Relaxed structures from a DFT study of these cases:
- the S-S pair (S on Cu's site) in Cu (Fm-3m); 108-site supercell
- S on Cu's site in Cu (Fm-3m); 108-site supercell

They can include metastable forms, forms that only their symmetry keeps from distorting, and reference structures, such as a clean host or a free molecule. Many lattices were held, and may come from another functional. Learned potentials proposed many of the starting structures, and made any amorphous part.

A supercell with S in place of Cu and S in place of Cu (106 Cu and 2 S atoms), relaxed in r2SCAN:
108
Lattice="0 0 10.7158 10.7158 0 0 0 10.7158 0" pbc="T T T"
Cu 0.031 0.02 0
Cu 3.536 0.008 0
S 6.935 0.209 0
Cu 1.793 1.801 0
Cu 5.304 1.84 0
Cu 8.95 1.817 0
Cu 0.015 3.579 0
Cu 3.564 3.58 0
Cu 7.136 3.608 0
Cu 8.938 5.322 0
Cu 1.794 5.35 0
Cu 5.343 5.351 0
Cu 0.054 7.09 0
Cu 3.565 7.129 0
Cu 7.124 7.113 0
S 9.139 8.721 0
Cu 1.822 8.922 0
Cu 5.327 8.91 0
Cu 1.791 0.005 1.799
Cu 8.952 0.022 1.832
Cu 0.007 1.793 1.794
Cu 3.56 1.796 1.801
Cu 7.145 1.821 1.829
Cu 1.789 3.575 1.796
Cu 5.348 3.583 1.801
Cu 8.935 3.577 1.799
Cu 0.01 5.346 1.801
Cu 3.569 5.355 1.796
Cu 7.139 5.353 1.799
Cu 1.797 7.134 1.801
Cu 5.351 7.137 1.794
Cu 8.928 7.109 1.829
Cu 0.035 8.931 1.829
Cu 3.567 8.925 1.799
Cu 7.121 8.907 1.832
Cu 5.323 10.714 1.829
Cu 0.016 0.007 3.589
Cu 3.563 0.007 3.584
Cu 1.789 1.797 3.579
Cu 5.348 1.796 3.585
Cu 8.937 1.802 3.589
Cu 0.011 3.575 3.579
Cu 3.567 3.577 3.581
Cu 7.136 3.581 3.584
Cu 8.937 5.349 3.584
Cu 1.791 5.353 3.581
Cu 5.347 5.355 3.579
Cu 0.01 7.134 3.585
Cu 3.569 7.133 3.579
Cu 7.137 7.128 3.589
Cu 1.795 8.922 3.584
Cu 5.342 8.923 3.589
Cu 8.929 8.931 3.605
Cu 7.145 10.715 3.605
Cu 1.794 0.007 5.358
Cu 5.343 0.006 5.358
Cu 8.944 0.014 5.358
Cu 0.012 1.798 5.358
Cu 3.565 1.798 5.358
Cu 7.138 1.801 5.358
Cu 1.792 3.578 5.358
Cu 5.346 3.579 5.358
Cu 8.937 3.58 5.358
Cu 7.137 5.35 5.358
Cu 0.012 5.351 5.358
Cu 3.566 5.352 5.358
Cu 1.793 7.132 5.358
Cu 5.346 7.132 5.358
Cu 8.936 7.129 5.358
Cu 0.015 8.924 5.358
Cu 3.564 8.923 5.358
Cu 7.129 8.915 5.358
Cu 0.016 0.007 7.127
Cu 3.563 0.007 7.132
Cu 1.789 1.797 7.137
Cu 5.348 1.796 7.131
Cu 8.937 1.802 7.127
Cu 0.011 3.575 7.137
Cu 3.567 3.577 7.135
Cu 7.136 3.581 7.132
Cu 8.937 5.349 7.132
Cu 1.791 5.353 7.135
Cu 5.347 5.355 7.137
Cu 0.01 7.134 7.131
Cu 3.569 7.133 7.137
Cu 7.137 7.128 7.127
Cu 1.795 8.922 7.132
Cu 5.342 8.923 7.127
Cu 8.929 8.931 7.11
Cu 7.145 10.715 7.11
Cu 1.791 0.005 8.917
Cu 8.952 0.022 8.884
Cu 0.007 1.793 8.921
Cu 3.56 1.796 8.915
Cu 7.145 1.821 8.886
Cu 1.789 3.575 8.92
Cu 5.348 3.583 8.915
Cu 8.935 3.577 8.917
Cu 0.01 5.346 8.915
Cu 3.569 5.355 8.92
Cu 7.139 5.353 8.917
Cu 1.797 7.134 8.915
Cu 5.351 7.137 8.921
Cu 8.928 7.109 8.886
Cu 0.035 8.931 8.886
Cu 3.567 8.925 8.917
Cu 7.121 8.907 8.884
Cu 5.323 10.714 8.886

A supercell with S in place of Cu and S in place of Cu (106 Cu and 2 S atoms), relaxed in r2SCAN:
108
Lattice="0 0 10.7158 10.7158 0 0 0 10.7158 0" pbc="T T T"
Cu 0 0 0
S 3.567 0 0
S 7.148 0 0
Cu 1.765 1.819 0
Cu 8.95 1.819 0
Cu 5.358 1.861 0
Cu 0 3.581 0
Cu 3.561 3.612 0
Cu 7.155 3.612 0
Cu 1.769 5.358 0
Cu 5.358 5.358 0
Cu 8.947 5.358 0
Cu 0 7.135 0
Cu 3.561 7.104 0
Cu 7.155 7.104 0
Cu 1.765 8.896 0
Cu 5.358 8.855 0
Cu 8.95 8.896 0
Cu 1.765 0 1.819
Cu 8.95 0 1.819
Cu 0 1.792 1.792
Cu 3.572 1.82 1.82
Cu 7.143 1.82 1.82
Cu 1.781 3.578 1.795
Cu 5.358 3.59 1.8
Cu 8.935 3.578 1.795
Cu 0 5.358 1.795
Cu 3.56 5.358 1.805
Cu 7.156 5.358 1.805
Cu 1.781 7.137 1.795
Cu 5.358 7.126 1.8
Cu 8.935 7.137 1.795
Cu 0 8.924 1.792
Cu 3.572 8.896 1.82
Cu 7.143 8.896 1.82
Cu 5.358 0 1.861
Cu 0 0 3.581
Cu 3.561 0 3.612
Cu 7.155 0 3.612
Cu 1.781 1.795 3.578
Cu 5.358 1.8 3.59
Cu 8.935 1.795 3.578
Cu 0 3.578 3.578
Cu 3.565 3.586 3.586
Cu 7.151 3.586 3.586
Cu 1.776 5.358 3.58
Cu 5.358 5.358 3.582
Cu 8.939 5.358 3.58
Cu 0 7.138 3.578
Cu 3.565 7.13 3.586
Cu 7.151 7.13 3.586
Cu 1.781 8.921 3.578
Cu 5.358 8.916 3.59
Cu 8.935 8.921 3.578
Cu 1.769 0 5.358
Cu 5.358 0 5.358
Cu 8.947 0 5.358
Cu 0 1.795 5.358
Cu 3.56 1.805 5.358
Cu 7.156 1.805 5.358
Cu 1.776 3.58 5.358
Cu 5.358 3.582 5.358
Cu 8.939 3.58 5.358
Cu 0 5.358 5.358
Cu 3.564 5.358 5.358
Cu 7.152 5.358 5.358
Cu 1.776 7.135 5.358
Cu 5.358 7.134 5.358
Cu 8.939 7.135 5.358
Cu 0 8.921 5.358
Cu 3.56 8.911 5.358
Cu 7.156 8.911 5.358
Cu 0 0 7.135
Cu 3.561 0 7.104
Cu 7.155 0 7.104
Cu 1.781 1.795 7.137
Cu 5.358 1.8 7.126
Cu 8.935 1.795 7.137
Cu 0 3.578 7.138
Cu 3.565 3.586 7.13
Cu 7.151 3.586 7.13
Cu 1.776 5.358 7.135
Cu 5.358 5.358 7.134
Cu 8.939 5.358 7.135
Cu 0 7.138 7.138
Cu 3.565 7.13 7.13
Cu 7.151 7.13 7.13
Cu 1.781 8.921 7.137
Cu 5.358 8.916 7.126
Cu 8.935 8.921 7.137
Cu 1.765 0 8.896
Cu 5.358 0 8.855
Cu 8.95 0 8.896
Cu 0 1.792 8.924
Cu 3.572 1.82 8.896
Cu 7.143 1.82 8.896
Cu 1.781 3.578 8.921
Cu 5.358 3.59 8.916
Cu 8.935 3.578 8.921
Cu 0 5.358 8.921
Cu 3.56 5.358 8.911
Cu 7.156 5.358 8.911
Cu 1.781 7.137 8.921
Cu 5.358 7.126 8.916
Cu 8.935 7.137 8.921
Cu 0 8.924 8.924
Cu 3.572 8.896 8.896
Cu 7.143 8.896 8.896

A supercell with S in place of Cu and S in place of Cu (106 Cu and 2 S atoms), relaxed in r2SCAN:
108
Lattice="0 0 10.7158 10.7158 0 0 0 10.7158 0" pbc="T T T"
Cu 1.794 1.796 0.009
Cu 5.321 1.816 0.012
Cu 8.953 1.809 0.034
Cu 0.015 3.586 0.001
Cu 3.562 3.585 0.007
Cu 7.139 3.599 0.006
Cu 1.79 5.362 0.005
Cu 5.343 5.361 0.004
Cu 8.94 5.365 0.009
Cu 0.013 7.134 0.007
Cu 3.567 7.139 0.004
Cu 7.139 7.117 0.005
Cu 1.789 8.915 0.004
Cu 5.333 8.905 0.002
Cu 8.96 8.893 0.012
Cu 0.027 10.711 0.006
Cu 3.545 10.711 0.005
S 7.122 10.693 0.025
Cu 0.016 1.79 1.792
Cu 3.564 1.79 1.791
Cu 7.132 1.813 1.816
Cu 1.787 3.58 1.793
Cu 5.348 3.584 1.792
Cu 8.934 3.588 1.792
Cu 0.008 5.359 1.793
Cu 3.566 5.363 1.791
Cu 7.137 5.364 1.795
Cu 1.791 7.138 1.791
Cu 5.349 7.141 1.789
Cu 8.933 7.136 1.791
Cu 0.012 8.92 1.792
Cu 3.569 8.921 1.789
Cu 7.14 8.899 1.812
Cu 1.792 10.709 1.795
Cu 5.327 10.712 1.812
Cu 8.957 10.704 1.816
Cu 8.936 1.792 3.546
Cu 1.793 1.791 3.57
Cu 5.345 1.792 3.57
Cu 0.007 3.579 3.576
Cu 3.567 3.582 3.571
Cu 7.137 3.585 3.574
Cu 1.79 5.362 3.572
Cu 5.348 5.363 3.573
Cu 8.935 5.365 3.57
Cu 0.01 7.139 3.571
Cu 3.568 7.14 3.572
Cu 7.139 7.137 3.574
Cu 1.791 8.919 3.573
Cu 5.351 8.923 3.568
Cu 8.936 8.917 3.57
Cu 0.013 10.709 3.574
Cu 3.565 10.711 3.574
Cu 7.137 10.709 3.598
Cu 0.031 1.79 5.332
Cu 3.566 1.793 5.349
Cu 7.117 1.798 5.327
Cu 8.934 3.603 5.332
Cu 8.936 7.138 5.349
Cu 8.942 10.689 5.327
Cu 1.789 3.581 5.355
Cu 5.346 3.582 5.352
Cu 0.009 5.361 5.355
Cu 3.566 5.363 5.353
Cu 7.14 5.365 5.353
Cu 1.792 7.138 5.353
Cu 5.35 7.142 5.351
Cu 0.01 8.918 5.352
Cu 3.571 8.922 5.351
Cu 7.14 8.914 5.352
Cu 1.794 10.712 5.353
Cu 5.342 10.712 5.352
Cu 1.813 1.791 7.139
Cu 5.331 1.791 7.138
S 8.952 1.808 7.119
Cu 0.025 3.597 7.142
Cu 3.568 3.587 7.14
Cu 7.114 3.608 7.132
Cu 1.791 5.363 7.139
Cu 5.345 5.368 7.137
Cu 8.935 5.385 7.139
Cu 0.015 7.14 7.14
Cu 3.568 7.14 7.139
Cu 7.133 7.136 7.135
Cu 1.796 8.917 7.137
Cu 5.343 8.915 7.143
Cu 8.935 8.902 7.138
Cu 0.037 10.686 7.132
Cu 3.564 10.705 7.135
Cu 7.121 10.693 7.11
Cu 3.567 1.79 8.935
Cu 7.113 1.817 8.93
Cu 1.791 3.579 8.927
Cu 5.347 3.583 8.93
Cu 0.007 5.363 8.927
Cu 3.568 5.362 8.93
Cu 7.14 5.363 8.924
Cu 1.79 7.139 8.93
Cu 5.351 7.139 8.933
Cu 8.934 7.139 8.935
Cu 0.011 8.919 8.93
Cu 3.567 8.923 8.933
Cu 7.142 8.902 8.902
Cu 1.791 10.712 8.924
Cu 5.33 10.714 8.902
Cu 8.961 10.685 8.93
Cu 0.028 1.788 8.957
Cu 8.932 3.599 8.957
